Relaxed structures: WSi2N4 on PtSTe

In the stack, the two sheets are strained by up to about 3% to share a cell.

The stack (N28Pt4S4Si14Te4W7), relaxed in r2SCAN+rVV10:
61
Lattice="7.5862 0 0 -3.7931 6.5698 0 0 0 27.231" pbc="T T F"
S 0 2.19 7.02
S 3.792 2.189 7.021
S -1.897 5.476 7.02
S 1.898 5.474 7.02
Pt 0 0 8.214
Pt 3.793 0 8.212
Pt -1.897 3.285 8.212
Pt 1.897 3.285 8.214
Te 1.899 1.093 9.63
Te 5.689 1.097 9.631
Te -0.003 4.379 9.627
Te 3.794 4.381 9.63
N 3.562 0.795 13.246
N 0.85 1.736 13.249
N 5.729 2.674 13.246
N 3.017 3.609 13.25
N -2.399 5.488 13.246
N 2.478 6.425 13.248
N 0.311 4.551 13.258
Si 1.935 0.483 13.749
Si -0.775 1.421 13.751
Si 4.103 2.36 13.751
Si 1.393 3.298 13.756
Si -1.315 4.237 13.753
Si 3.561 5.174 13.751
Si 0.852 6.115 13.754
N 1.936 0.483 15.48
N -0.774 1.422 15.481
N 4.103 2.359 15.481
N 1.394 3.298 15.484
N -1.316 4.237 15.483
N 3.562 5.175 15.481
N 0.852 6.116 15.483
W 0.31 0.17 16.745
W 5.187 1.109 16.746
W 2.478 2.046 16.746
W -0.232 2.986 16.746
W 4.645 3.924 16.746
W 1.936 4.863 16.746
W -0.774 5.801 16.746
N 1.935 0.482 18.009
N -0.773 1.421 18.01
N 4.103 2.36 18.01
N 1.394 3.299 18.01
N -1.315 4.237 18.009
N 3.561 5.176 18.009
N 0.852 6.114 18.01
Si 1.935 0.483 19.743
Si -0.774 1.421 19.743
Si 4.103 2.36 19.743
Si 1.394 3.299 19.743
Si -1.315 4.236 19.743
Si 3.561 5.176 19.743
Si 0.852 6.115 19.743
N 3.561 0.796 20.243
N 0.852 1.735 20.243
N 5.729 2.672 20.242
N 3.019 3.612 20.242
N 0.31 4.55 20.242
N -2.399 5.488 20.242
N 2.478 6.427 20.242
